Relaxed structures from a DFT study of Bi at the coincidence interface of Cu(111) with O-terminated α-Al2O3(0001)

They can include metastable forms and reference structures, such as a clean host or a free molecule. Learned potentials proposed many of the starting structures, and made any amorphous part.

A slab (Al32BiCu90O60), relaxed in r2SCAN with the first 33 atoms held:
183
Lattice="8.8491 2.1896 0 -6.3208 6.5688 0 0 0 36.83" pbc="T T F"
Al 1.896 1.819 15.084
Al 6.302 2.927 15.069
Al -1.266 5.081 15.069
Al 3.181 6.208 15.069
Al -0.605 2.545 15.293
Al 3.775 3.622 15.293
Al -3.803 5.859 15.293
Al 0.632 6.928 15.314
O 2.903 0.744 16.211
O 0.462 1.484 16.211
O 2.323 3.228 16.211
O 4.885 2.6 16.274
O -0.275 4.017 16.274
O 6.787 4.305 16.273
O -2.702 4.812 16.273
O 4.131 5.099 16.273
O 3.607 7.599 16.274
O 7.2 1.836 16.356
O 1.787 5.976 16.356
O -0.77 6.404 16.356
Cu 5.689 5.469 17.374
Cu 0.541 5.309 17.663
Cu 2.08 7.659 17.663
Cu -0.724 7.817 17.663
Cu 7.022 3.241 17.867
Cu 3.093 5.428 17.867
Cu -1.898 5.547 17.867
Cu 0.682 1.07 17.967
Cu 3.152 1.141 17.967
Cu -0.692 3.242 17.968
Cu 1.855 3.245 17.967
Cu 4.423 3.349 17.968
Cu -4.363 5.435 17.968
O -3.719 4.334 6.498
O 4.138 5.763 7.092
O -0.111 5.978 7.245
O 0.677 1.385 7.349
O -0.789 3.369 7.272
O 3.117 3.21 7.376
O 1.299 5.55 7.426
O -4.463 6.942 7.357
O 0.824 8.274 7.448
O -1.96 2.46 7.487
O 4.543 2.614 7.468
O -2.944 5.09 7.489
Al 6.334 3.03 8.122
Al 2.84 6.122 8.247
Al 2.047 1.953 8.283
Al -1.262 4.922 8.252
Al 0.494 7.05 8.675
Al -0.567 2.429 8.819
Al -3.872 5.898 8.849
Al 3.883 3.585 8.968
O 0.989 2.91 9.516
O -2.223 6.159 9.515
O 2.163 7.228 9.519
O 5.42 4.006 9.583
O 2.784 4.835 9.562
O 4.498 6.565 9.631
O 5.854 1.594 9.674
O 3.26 2.112 9.69
O 7.698 3.22 9.66
O -1.606 3.739 9.665
O 0.093 5.467 9.654
O 1.492 0.487 9.776
Al -3.138 3.327 10.529
Al 1.253 4.404 10.527
Al -1.888 7.624 10.58
Al 2.509 8.733 10.559
Al 6.323 2.909 10.941
Al -1.232 5.105 10.945
Al 3.184 6.213 10.945
Al 1.89 1.796 11.012
O 4.815 2.453 11.843
O 2.251 3.375 11.804
O -0.086 4.031 11.837
O 6.662 4.461 11.835
O -2.766 4.653 11.816
O 4.327 5.122 11.806
O 1.668 5.741 11.812
O 1.156 8.4 11.842
O 0.368 1.359 11.855
O -0.919 6.632 11.86
O -3.247 7.306 11.862
O 3.488 7.73 11.852
Al -0.641 2.555 12.737
Al 3.795 3.647 12.731
Al -3.796 5.828 12.739
Al 0.637 6.923 12.738
Al 8.843 2.192 13.208
Al 1.269 4.367 13.193
Al 5.692 5.463 13.181
Al -1.899 7.656 13.215
O 3.371 2.294 14.024
O 0.75 2.866 14.025
O -1.606 3.583 14.047
O -4.197 4.47 14.043
O 2.824 4.699 14.038
O -4.758 6.868 14.027
O -1.065 1.185 14.055
O 5.17 3.974 14.052
O 0.236 5.565 14.072
O -2.396 6.144 14.059
O 2.011 7.26 14.08
O -0.345 7.955 14.081
Cu 0.629 6.924 19.708
Cu -1.935 2.521 19.89
Cu 5.693 2.527 19.899
Cu 8.216 2.512 19.904
Cu -3.125 4.72 19.896
Cu -0.624 4.749 19.901
Cu 1.863 4.748 19.904
Cu 4.416 4.778 19.896
Cu -1.87 6.943 19.904
Cu 3.139 6.928 19.898
Cu 0.615 2.535 19.976
Cu 3.155 2.564 19.977
Cu -4.409 6.918 19.978
Cu 6.939 1.79 21.94
Cu -0.618 6.19 21.943
Cu 1.88 6.203 21.941
Cu -0.655 1.793 21.983
Cu 1.889 1.809 22.019
Cu 4.419 1.809 21.987
Cu -1.896 3.983 21.96
Cu 0.625 4.001 21.99
Cu 3.147 4.021 21.987
Cu 5.666 3.996 21.958
Cu -5.697 6.188 21.987
Cu -3.141 6.184 21.988
Cu 4.423 6.205 21.962
Cu -0.644 3.255 24.041
Cu 4.406 3.26 24.04
Cu 6.931 3.252 24.022
Cu -1.892 5.439 24.029
Cu 5.672 5.447 24.03
Cu -4.43 5.457 24.04
Cu 0.626 5.452 24.032
Cu 3.148 5.46 24.032
Cu -0.645 7.632 24.024
Cu 1.879 7.639 24.024
Cu 0.615 1.071 24.052
Cu 3.151 1.067 24.053
Cu 1.885 3.264 24.052
Cu -1.918 2.523 26.089
Cu 0.616 2.529 26.113
Cu 3.141 2.527 26.113
Cu 5.67 2.524 26.091
Cu 8.194 2.526 26.094
Cu -3.174 4.716 26.094
Cu -0.638 4.713 26.107
Cu 1.883 4.717 26.107
Cu 4.401 4.715 26.101
Cu -4.444 6.913 26.117
Cu -1.909 6.901 26.095
Cu 0.616 6.908 26.092
Cu 3.143 6.913 26.092
Cu -0.653 1.788 28.148
Cu 6.929 1.79 28.145
Cu -1.911 3.975 28.143
Cu 5.66 3.979 28.148
Cu -3.182 6.174 28.148
Cu 1.872 6.169 28.148
Cu 4.398 6.166 28.143
Cu 1.876 1.812 28.189
Cu 4.403 1.792 28.15
Cu 0.63 3.969 28.184
Cu 3.121 3.971 28.182
Cu -5.711 6.174 28.153
Cu -0.651 6.164 28.152
Cu 0.589 1.031 30.202
Cu 3.155 1.025 30.204
Cu -0.691 3.244 30.198
Cu 4.432 3.244 30.199
Cu 6.92 3.241 30.18
Cu -4.446 5.432 30.181
Cu -1.927 5.436 30.182
Cu 5.668 5.441 30.177
Cu 0.593 5.465 30.202
Cu 3.155 5.469 30.196
Cu -0.65 7.62 30.184
Cu 1.87 7.635 30.181
Bi 1.872 3.247 31.202

A slab (Al32Cu90O60), relaxed in r2SCAN with the first 33 atoms held:
182
Lattice="8.8491 2.1896 0 -6.3208 6.5688 0 0 0 36.83" pbc="T T F"
Al 1.896 1.819 15.084
Al 6.302 2.927 15.069
Al -1.266 5.081 15.069
Al 3.181 6.208 15.069
Al -0.605 2.545 15.293
Al 3.775 3.622 15.293
Al -3.803 5.859 15.293
Al 0.632 6.928 15.314
O 2.903 0.744 16.211
O 0.462 1.484 16.211
O 2.323 3.228 16.211
O 4.885 2.6 16.274
O -0.275 4.017 16.274
O 6.787 4.305 16.273
O -2.702 4.812 16.273
O 4.131 5.099 16.273
O 3.607 7.599 16.274
O 7.2 1.836 16.356
O 1.787 5.976 16.356
O -0.77 6.404 16.356
Cu 5.689 5.469 17.374
Cu 0.541 5.309 17.663
Cu 2.08 7.659 17.663
Cu -0.724 7.817 17.663
Cu 7.022 3.241 17.867
Cu 3.093 5.428 17.867
Cu -1.898 5.547 17.867
Cu 0.682 1.07 17.967
Cu 3.152 1.141 17.967
Cu -0.692 3.242 17.968
Cu 1.855 3.245 17.967
Cu 4.423 3.349 17.968
Cu -4.363 5.435 17.968
O -3.717 4.334 6.497
O 4.138 5.764 7.09
O -0.111 5.979 7.245
O 0.677 1.385 7.349
O -0.789 3.369 7.272
O 3.117 3.211 7.376
O 1.3 5.551 7.427
O -4.463 6.942 7.357
O 0.825 8.275 7.449
O -1.96 2.46 7.487
O 4.543 2.614 7.469
O -2.943 5.09 7.489
Al 6.335 3.03 8.122
Al 2.841 6.123 8.248
Al 2.048 1.954 8.284
Al -1.261 4.922 8.252
Al 0.495 7.05 8.675
Al -0.567 2.429 8.819
Al -3.872 5.899 8.849
Al 3.883 3.585 8.969
O 0.989 2.91 9.516
O -2.222 6.159 9.515
O 2.164 7.228 9.52
O 5.421 4.006 9.583
O 2.784 4.835 9.562
O 4.498 6.565 9.63
O 5.855 1.594 9.674
O 3.26 2.112 9.691
O 7.699 3.22 9.66
O -1.606 3.739 9.665
O 0.093 5.467 9.655
O 1.493 0.487 9.776
Al -3.138 3.328 10.529
Al 1.254 4.404 10.527
Al -1.887 7.624 10.58
Al 2.509 8.733 10.559
Al 6.323 2.909 10.941
Al -1.232 5.105 10.945
Al 3.184 6.214 10.945
Al 1.89 1.796 11.012
O -2.187 2.271 11.835
O 4.815 2.453 11.843
O 2.251 3.375 11.804
O -0.086 4.031 11.837
O -2.766 4.653 11.816
O 4.327 5.122 11.806
O 1.669 5.741 11.812
O 1.156 8.4 11.842
O 0.368 1.359 11.855
O -0.918 6.632 11.86
O -3.246 7.306 11.862
O 3.488 7.73 11.853
Al -0.641 2.555 12.737
Al 3.795 3.647 12.731
Al -3.795 5.828 12.739
Al 0.637 6.923 12.738
Al 8.843 2.192 13.208
Al 1.269 4.367 13.193
Al 5.692 5.463 13.181
Al -1.899 7.656 13.216
O 3.371 2.294 14.024
O 0.75 2.866 14.025
O -1.606 3.583 14.047
O -4.197 4.47 14.043
O 2.824 4.699 14.038
O -4.758 6.869 14.027
O -1.065 1.185 14.055
O 5.17 3.974 14.051
O 0.236 5.565 14.072
O -2.396 6.144 14.059
O 2.011 7.26 14.08
O -0.345 7.955 14.081
Cu 0.633 6.928 19.706
Cu -1.93 2.523 19.894
Cu 5.697 2.531 19.899
Cu 8.22 2.515 19.903
Cu -3.122 4.723 19.895
Cu -0.62 4.753 19.901
Cu 1.866 4.753 19.904
Cu 4.419 4.78 19.895
Cu -1.868 6.947 19.905
Cu 3.142 6.931 19.899
Cu 0.618 2.538 19.977
Cu 3.159 2.567 19.977
Cu -4.407 6.922 19.978
Cu 6.944 1.796 21.939
Cu -0.613 6.196 21.942
Cu 1.883 6.209 21.941
Cu -0.649 1.797 21.984
Cu 1.896 1.816 22.02
Cu 4.426 1.815 21.988
Cu -1.889 3.991 21.96
Cu 0.631 4.006 21.99
Cu 3.15 4.027 21.987
Cu 5.671 4.003 21.958
Cu -5.691 6.194 21.988
Cu -3.138 6.19 21.987
Cu 4.428 6.208 21.96
Cu -0.636 3.262 24.04
Cu 4.412 3.271 24.038
Cu 6.936 3.26 24.024
Cu -4.425 5.462 24.039
Cu -1.888 5.452 24.029
Cu 0.632 5.46 24.031
Cu 3.151 5.472 24.029
Cu 5.682 5.458 24.028
Cu -0.636 7.641 24.028
Cu 1.886 7.651 24.026
Cu 0.623 1.08 24.051
Cu 3.16 1.077 24.053
Cu 1.892 3.274 24.06
Cu -1.909 2.533 26.092
Cu 0.625 2.539 26.118
Cu 3.149 2.539 26.117
Cu 5.674 2.534 26.091
Cu 8.203 2.541 26.094
Cu -3.166 4.727 26.093
Cu -0.632 4.721 26.097
Cu 1.889 4.728 26.111
Cu 4.407 4.728 26.091
Cu -4.433 6.924 26.106
Cu -1.9 6.913 26.1
Cu 0.625 6.915 26.092
Cu 3.149 6.922 26.095
Cu 6.937 1.8 28.142
Cu -1.907 3.992 28.144
Cu 5.669 3.991 28.139
Cu -5.701 6.182 28.144
Cu -3.177 6.178 28.148
Cu -0.644 6.174 28.144
Cu 4.413 6.177 28.143
Cu -0.641 1.805 28.157
Cu 1.883 1.823 28.199
Cu 4.403 1.801 28.157
Cu 0.64 3.979 28.196
Cu 3.129 3.98 28.191
Cu 1.884 6.173 28.155
Cu 0.602 1.047 30.167
Cu 3.16 1.045 30.17
Cu -0.671 3.256 30.167
Cu 4.434 3.256 30.165
Cu 6.943 3.257 30.193
Cu -1.905 5.438 30.196
Cu 5.666 5.447 30.192
Cu -4.435 5.455 30.195
Cu 0.606 5.471 30.167
Cu 3.158 5.47 30.165
Cu -0.65 7.642 30.196
Cu 1.877 7.632 30.194
